Relaxed structures: Pmc21 AlGaN2(100) [wurtzite (11-20)] on Pbca ZnAs(100)

2 cells of AlGaN2(100) on 1 of ZnAs(100), with [011] along [010]; the film is strained by +3.1% and −4.7% in the plane and +1.0% along its normal. The learned potential PET-MAD placed the film on the substrate, for up to three pairs of terminations. DFT then relaxed up to 6 Å on each side of the interface, with the rest of the substrate held and the rest of the film rigid, and the same atoms of each slab alone.

The interface (24 Al, 32 As, 24 Ga, 48 N and 32 Zn atoms), relaxed in r2SCAN+rVV10:
160
Lattice="7.2148 0 0 0 7.5307 0 0 0 56" pbc="T T F"
As 6.649 0.799 7.501
As 4.177 4.56 7.497
Zn 0.923 2.309 8.601
Zn 2.693 6.079 8.592
Zn 4.716 1.163 8.912
Zn 6.116 4.926 8.901
As 3.153 3.084 9.173
As 0.464 6.848 9.174
As 6.699 3.058 10.557
As 4.129 6.817 10.556
Zn 0.83 0.99 11.183
Zn 2.783 4.752 11.18
Zn 4.444 2.757 11.513
Zn 6.385 6.522 11.511
As 3.075 0.784 12.148
As 0.539 4.55 12.147
As 6.681 0.765 13.386
As 4.141 4.53 13.386
Zn 0.836 2.761 13.943
Zn 2.771 6.526 13.943
Zn 4.444 1.005 14.384
Zn 6.379 4.77 14.384
As 3.074 3.001 14.941
As 0.534 6.766 14.941
As 6.681 3.001 16.217
As 4.141 6.766 16.217
Zn 0.836 1.005 16.774
Zn 2.771 4.77 16.774
Zn 4.444 2.761 17.214
Zn 6.379 6.526 17.214
As 3.074 0.765 17.771
As 0.534 4.53 17.771
As 6.681 0.765 19.047
As 4.141 4.53 19.047
Zn 0.836 2.761 19.604
Zn 2.771 6.526 19.604
Zn 4.444 1.005 20.045
Zn 6.379 4.77 20.045
As 3.074 3.001 20.602
As 0.534 6.766 20.602
As 6.681 3.001 21.878
As 4.141 6.766 21.878
Zn 0.836 1.005 22.435
Zn 2.771 4.77 22.435
Zn 4.444 2.761 22.875
Zn 6.379 6.526 22.875
As 3.074 0.765 23.432
As 0.534 4.53 23.432
As 6.72 0.745 24.683
As 4.112 4.508 24.683
Zn 0.874 2.741 25.213
Zn 2.716 6.495 25.201
Zn 4.488 0.999 25.687
Zn 6.334 4.757 25.72
As 3.074 2.979 26.26
As 0.525 6.738 26.268
As 4.2 6.767 27.544
As 6.689 3.064 27.622
Zn 0.945 1.097 27.794
Zn 2.628 4.874 27.774
As 3.076 0.86 28.969
Zn 4.983 2.25 29.132
As 0.568 4.712 29.126
Zn 5.712 5.931 29.27
N 4.768 5.817 31.039
Ga 3.326 7.151 31.04
N 5.332 2.659 31.061
Ga 7.154 3.389 31.083
N 1.158 1.974 31.169
N 1.651 6.319 31.214
Ga 0.565 0.256 31.326
Ga 4.122 4.078 31.312
N 3.511 0.771 32.642
Al 5.188 1.539 32.618
N 6.447 0.134 32.679
Al 2.193 2.135 32.669
N 2.867 3.896 32.691
N 7.076 4.531 32.687
Al 1.553 5.287 32.706
Al 5.795 5.928 32.656
N 5.292 2.536 34.245
N 4.785 5.771 34.244
Ga 3.402 7.188 34.238
Ga 0.369 0.253 34.284
N 1.189 2.004 34.274
Ga 7.008 3.403 34.258
Ga 3.989 4.011 34.297
N 1.688 6.315 34.293
N 6.474 0.121 35.85
N 3.488 0.759 35.843
Al 5.18 1.519 35.842
N 7.088 4.524 35.847
Al 5.778 5.909 35.842
Al 2.178 2.139 35.854
N 2.869 3.886 35.852
Al 1.571 5.285 35.859
Ga 0.365 0.245 37.433
N 1.177 1.997 37.433
N 5.294 2.546 37.434
Ga 7.007 3.406 37.434
Ga 3.972 4.011 37.433
N 4.784 5.762 37.433
N 1.686 6.311 37.434
Ga 3.399 7.171 37.434
N 6.488 0.121 39.02
N 3.496 0.756 39.02
Al 5.189 1.519 39.021
Al 2.177 2.141 39.02
N 2.88 3.886 39.02
N 7.104 4.521 39.02
Al 1.581 5.284 39.021
Al 5.784 5.906 39.02
Ga 0.365 0.245 40.607
N 1.177 1.997 40.606
N 5.294 2.546 40.608
Ga 7.007 3.406 40.607
Ga 3.972 4.011 40.607
N 4.784 5.762 40.606
N 1.686 6.311 40.608
Ga 3.399 7.171 40.607
N 6.488 0.121 42.193
N 3.496 0.756 42.193
Al 5.189 1.519 42.194
Al 2.177 2.141 42.193
N 2.88 3.886 42.193
N 7.104 4.521 42.193
Al 1.581 5.284 42.194
Al 5.784 5.906 42.193
Ga 0.371 0.244 43.778
N 1.177 2.002 43.773
N 5.299 2.542 43.776
Ga 7.009 3.407 43.779
Ga 3.978 4.009 43.778
N 4.784 5.768 43.773
N 1.691 6.308 43.776
Ga 3.401 7.173 43.779
Al 5.189 1.509 45.343
Al 2.18 2.144 45.342
Al 1.582 5.274 45.343
Al 5.787 5.91 45.342
N 6.494 0.118 45.365
N 3.487 0.756 45.366
N 2.887 3.884 45.365
N 7.095 4.521 45.366
N 1.16 2.006 46.937
N 5.298 2.545 46.946
N 4.767 5.772 46.937
N 1.691 6.311 46.946
Ga 0.374 0.256 46.991
Ga 6.99 3.414 46.995
Ga 3.981 4.022 46.991
Ga 3.382 7.179 46.995
Al 5.15 1.314 48.33
Al 2.359 2.186 48.324
Al 1.543 5.079 48.33
Al 5.966 5.952 48.324
N 6.471 0.132 48.539
N 3.454 0.792 48.542
N 2.864 3.897 48.539
N 7.061 4.557 48.542

The strained slab of Pmc21 AlGaN2(100) [wurtzite (11-20)] alone (24 Al, 24 Ga and 48 N atoms), relaxed in r2SCAN+rVV10:
96
Lattice="7.2148 0 0 0 7.5307 0 0 0 30.72" pbc="T T F"
N 1.152 2.005 6.643
N 5.25 2.569 6.649
N 4.76 5.77 6.643
N 1.643 6.335 6.649
Ga 0.542 0.265 6.807
Ga 6.978 3.193 6.808
Ga 4.149 4.031 6.807
Ga 3.371 6.958 6.808
N 6.455 0.122 8.207
N 3.467 0.754 8.201
Al 5.153 1.507 8.176
Al 2.173 2.149 8.18
N 2.847 3.888 8.207
N 7.074 4.52 8.201
Al 1.546 5.272 8.176
Al 5.781 5.914 8.18
Ga 0.36 0.24 9.808
N 1.176 1.997 9.797
N 5.278 2.525 9.797
Ga 6.993 3.393 9.808
Ga 3.967 4.006 9.808
N 4.783 5.762 9.797
N 1.671 6.29 9.797
Ga 3.386 7.159 9.808
N 6.467 0.113 11.384
N 3.474 0.752 11.383
Al 5.171 1.51 11.381
Al 2.164 2.135 11.38
N 2.86 3.878 11.384
N 7.081 4.518 11.383
Al 1.563 5.275 11.381
Al 5.771 5.9 11.38
Ga 0.355 0.236 12.966
N 1.166 1.988 12.966
N 5.283 2.537 12.967
Ga 6.996 3.397 12.966
Ga 3.962 4.002 12.966
N 4.774 5.753 12.966
N 1.676 6.302 12.967
Ga 3.389 7.162 12.966
N 6.477 0.112 14.553
N 3.486 0.747 14.553
Al 5.178 1.51 14.554
Al 2.167 2.131 14.552
N 2.87 3.877 14.553
N 7.093 4.512 14.553
Al 1.571 5.275 14.554
Al 5.774 5.897 14.552
Ga 0.355 0.236 16.14
N 1.166 1.988 16.139
N 5.283 2.537 16.14
Ga 6.996 3.397 16.14
Ga 3.962 4.002 16.14
N 4.774 5.753 16.139
N 1.676 6.302 16.14
Ga 3.389 7.162 16.14
N 6.477 0.112 17.726
N 3.486 0.747 17.726
Al 5.178 1.51 17.727
Al 2.167 2.131 17.726
N 2.87 3.877 17.726
N 7.093 4.512 17.726
Al 1.571 5.275 17.727
Al 5.774 5.897 17.726
Ga 0.361 0.235 19.311
N 1.166 1.993 19.306
N 5.288 2.533 19.309
Ga 6.998 3.398 19.312
Ga 3.968 4 19.311
N 4.774 5.758 19.306
N 1.681 6.298 19.309
Ga 3.391 7.164 19.312
N 6.484 0.109 20.898
N 3.477 0.747 20.899
Al 5.179 1.5 20.876
Al 2.17 2.135 20.875
N 2.877 3.874 20.898
N 7.084 4.512 20.899
Al 1.572 5.265 20.876
Al 5.777 5.901 20.875
Ga 0.363 0.247 22.524
N 1.149 1.997 22.469
N 5.288 2.536 22.479
Ga 6.979 3.405 22.527
Ga 3.97 4.013 22.524
N 4.757 5.763 22.469
N 1.681 6.302 22.479
Ga 3.372 7.17 22.527
Al 5.14 1.305 23.863
Al 2.349 2.177 23.857
Al 1.532 5.07 23.863
Al 5.956 5.943 23.857
N 6.461 0.123 24.072
N 3.443 0.783 24.075
N 2.853 3.888 24.072
N 7.05 4.548 24.075

The interface (24 Al, 32 As, 24 Ga, 48 N and 32 Zn atoms), relaxed in r2SCAN+rVV10:
160
Lattice="7.2148 0 0 0 7.5307 0 0 0 56" pbc="T T F"
As 6.649 0.799 7.523
As 4.177 4.56 7.519
Zn 0.923 2.309 8.623
Zn 2.693 6.079 8.615
Zn 4.716 1.163 8.934
Zn 6.116 4.926 8.924
As 3.153 3.084 9.195
As 0.464 6.848 9.196
As 6.699 3.058 10.579
As 4.129 6.817 10.578
Zn 0.83 0.99 11.205
Zn 2.783 4.752 11.202
Zn 4.444 2.757 11.535
Zn 6.385 6.522 11.533
As 3.075 0.784 12.17
As 0.539 4.55 12.169
As 6.681 0.765 13.409
As 4.141 4.53 13.409
Zn 0.836 2.761 13.966
Zn 2.771 6.526 13.966
Zn 4.444 1.005 14.406
Zn 6.379 4.77 14.406
As 3.074 3.001 14.963
As 0.534 6.766 14.963
As 6.681 3.001 16.239
As 4.141 6.766 16.239
Zn 0.836 1.005 16.796
Zn 2.771 4.77 16.796
Zn 4.444 2.761 17.236
Zn 6.379 6.526 17.236
As 3.074 0.765 17.793
As 0.534 4.53 17.793
As 6.681 0.765 19.07
As 4.141 4.53 19.07
Zn 0.836 2.761 19.627
Zn 2.771 6.526 19.627
Zn 4.444 1.005 20.067
Zn 6.379 4.77 20.067
As 3.074 3.001 20.624
As 0.534 6.766 20.624
As 6.681 3.001 21.9
As 4.141 6.766 21.9
Zn 0.836 1.005 22.457
Zn 2.771 4.77 22.457
Zn 4.444 2.761 22.897
Zn 6.379 6.526 22.897
As 3.074 0.765 23.454
As 0.534 4.53 23.454
As 6.718 0.743 24.709
As 4.114 4.502 24.712
Zn 0.876 2.737 25.229
Zn 2.709 6.487 25.213
Zn 4.485 0.992 25.709
Zn 6.338 4.751 25.747
As 3.072 2.974 26.288
As 0.525 6.737 26.293
As 6.702 3.055 27.649
As 4.188 6.751 27.562
Zn 0.974 1.093 27.814
Zn 2.591 4.877 27.786
As 3.072 0.815 29.029
Zn 4.966 2.228 29.103
As 0.577 4.681 29.19
Zn 5.698 5.876 29.26
N 5.332 2.682 31.041
N 4.694 5.74 31.019
Al 7.117 3.285 31.128
Al 3.321 7.039 31.101
N 1.054 1.893 31.173
N 1.663 6.324 31.208
Al 4.146 4.031 31.329
Al 0.577 0.194 31.36
Ga 5.217 1.476 32.617
N 6.56 0.045 32.719
N 3.533 0.583 32.672
Ga 2.199 2.039 32.669
N 2.987 3.814 32.717
N 7.097 4.342 32.714
Ga 1.585 5.216 32.708
Ga 5.804 5.822 32.672
Al 0.381 0.189 34.31
N 1.097 1.923 34.292
N 5.299 2.558 34.259
Al 7.002 3.309 34.284
Al 3.996 3.944 34.31
N 4.689 5.685 34.265
N 1.693 6.338 34.307
Al 3.397 7.094 34.269
N 6.591 0.038 35.877
N 3.509 0.574 35.868
Ga 5.213 1.448 35.859
Ga 2.186 2.041 35.873
N 2.991 3.803 35.877
N 7.108 4.339 35.87
Ga 1.605 5.213 35.873
Ga 5.787 5.809 35.863
Al 0.38 0.178 37.456
N 1.083 1.924 37.457
N 5.306 2.558 37.457
Al 6.998 3.321 37.458
Al 3.987 3.943 37.456
N 4.69 5.689 37.457
N 1.699 6.324 37.457
Al 3.391 7.087 37.458
N 6.594 0.034 39.043
N 3.496 0.583 39.045
Ga 5.209 1.443 39.044
Ga 2.175 2.048 39.044
N 2.987 3.8 39.043
N 7.104 4.348 39.045
Ga 1.602 5.208 39.044
Ga 5.782 5.813 39.044
Al 0.38 0.178 40.63
N 1.083 1.924 40.63
N 5.306 2.558 40.63
Al 6.998 3.321 40.631
Al 3.987 3.943 40.63
N 4.69 5.689 40.63
N 1.699 6.324 40.63
Al 3.391 7.087 40.631
N 6.594 0.034 42.216
N 3.496 0.583 42.218
Ga 5.209 1.443 42.217
Ga 2.175 2.048 42.217
N 2.987 3.8 42.216
N 7.104 4.348 42.218
Ga 1.602 5.208 42.217
Ga 5.782 5.813 42.217
Al 0.38 0.18 43.797
N 1.074 1.923 43.798
N 5.297 2.562 43.799
Al 6.993 3.319 43.797
Al 3.987 3.945 43.797
N 4.681 5.688 43.798
N 1.69 6.328 43.799
Al 3.386 7.085 43.797
N 6.605 0.043 45.388
N 3.49 0.572 45.387
Ga 5.206 1.437 45.364
Ga 2.178 2.053 45.366
N 2.998 3.808 45.388
N 7.097 4.337 45.387
Ga 1.598 5.202 45.364
Ga 5.785 5.818 45.366
Al 0.394 0.197 46.997
N 1.065 1.935 46.974
N 5.289 2.559 46.977
Al 6.971 3.315 46.999
Al 4.001 3.962 46.997
N 4.673 5.701 46.974
N 1.681 6.325 46.977
Al 3.364 7.081 46.999
Ga 5.189 1.226 48.358
Ga 2.374 2.081 48.36
Ga 1.582 4.991 48.358
Ga 5.981 5.846 48.36
N 6.589 0.055 48.537
N 3.458 0.611 48.529
N 2.981 3.821 48.537
N 7.065 4.376 48.529

The strained slab of Pmc21 AlGaN2(100) [wurtzite (11-20)] alone (24 Al, 24 Ga and 48 N atoms), relaxed in r2SCAN+rVV10:
96
Lattice="7.2148 0 0 0 7.5307 0 0 0 30.72" pbc="T T F"
N 1.071 1.912 6.635
N 5.257 2.565 6.628
N 4.678 5.677 6.634
N 1.65 6.33 6.628
Al 0.559 0.201 6.845
Al 6.956 3.089 6.842
Al 4.167 3.967 6.845
Al 3.348 6.854 6.842
N 6.575 0.026 8.243
N 3.489 0.553 8.236
Ga 5.182 1.428 8.184
Ga 2.178 2.038 8.192
N 2.968 3.791 8.243
N 7.097 4.318 8.236
Ga 1.574 5.193 8.184
Ga 5.785 5.803 8.192
Al 0.373 0.161 9.839
N 1.081 1.9 9.82
N 5.287 2.535 9.817
Al 6.989 3.29 9.839
Al 3.98 3.926 9.839
N 4.688 5.665 9.82
N 1.679 6.301 9.817
Al 3.381 7.055 9.839
N 6.588 0.015 11.413
N 3.494 0.553 11.412
Ga 5.205 1.424 11.404
Ga 2.173 2.022 11.407
N 2.98 3.781 11.413
N 7.102 4.319 11.412
Ga 1.598 5.189 11.405
Ga 5.78 5.787 11.407
Al 0.371 0.154 12.995
N 1.074 1.9 12.995
N 5.297 2.535 12.995
Al 6.99 3.297 12.996
Al 3.978 3.919 12.995
N 4.681 5.665 12.995
N 1.69 6.3 12.995
Al 3.382 7.063 12.996
N 6.585 0.011 14.581
N 3.487 0.559 14.583
Ga 5.2 1.419 14.582
Ga 2.166 2.024 14.582
N 2.978 3.776 14.581
N 7.095 4.325 14.583
Ga 1.593 5.185 14.582
Ga 5.774 5.789 14.582
Al 0.371 0.154 16.168
N 1.074 1.9 16.168
N 5.297 2.535 16.169
Al 6.99 3.297 16.169
Al 3.978 3.919 16.168
N 4.681 5.665 16.168
N 1.69 6.3 16.169
Al 3.382 7.063 16.169
N 6.585 0.011 17.755
N 3.487 0.559 17.756
Ga 5.2 1.419 17.756
Ga 2.166 2.024 17.755
N 2.978 3.776 17.755
N 7.095 4.325 17.756
Ga 1.593 5.185 17.756
Ga 5.774 5.789 17.755
Al 0.371 0.156 19.335
N 1.065 1.899 19.336
N 5.288 2.539 19.337
Al 6.984 3.295 19.336
Al 3.979 3.921 19.335
N 4.673 5.664 19.336
N 1.681 6.304 19.337
Al 3.377 7.061 19.336
N 6.596 0.019 20.926
N 3.481 0.548 20.925
Ga 5.197 1.413 20.902
Ga 2.169 2.029 20.904
N 2.989 3.784 20.926
N 7.088 4.313 20.925
Ga 1.589 5.179 20.902
Ga 5.776 5.794 20.904
Al 0.385 0.173 22.536
N 1.056 1.911 22.512
N 5.28 2.535 22.516
Al 6.962 3.292 22.537
Al 3.992 3.938 22.536
N 4.664 5.677 22.512
N 1.672 6.301 22.516
Al 3.355 7.057 22.537
Ga 5.181 1.202 23.897
Ga 2.365 2.057 23.898
Ga 1.573 4.967 23.897
Ga 5.972 5.822 23.898
N 6.58 0.032 24.075
N 3.449 0.587 24.068
N 2.972 3.797 24.075
N 7.057 4.352 24.068
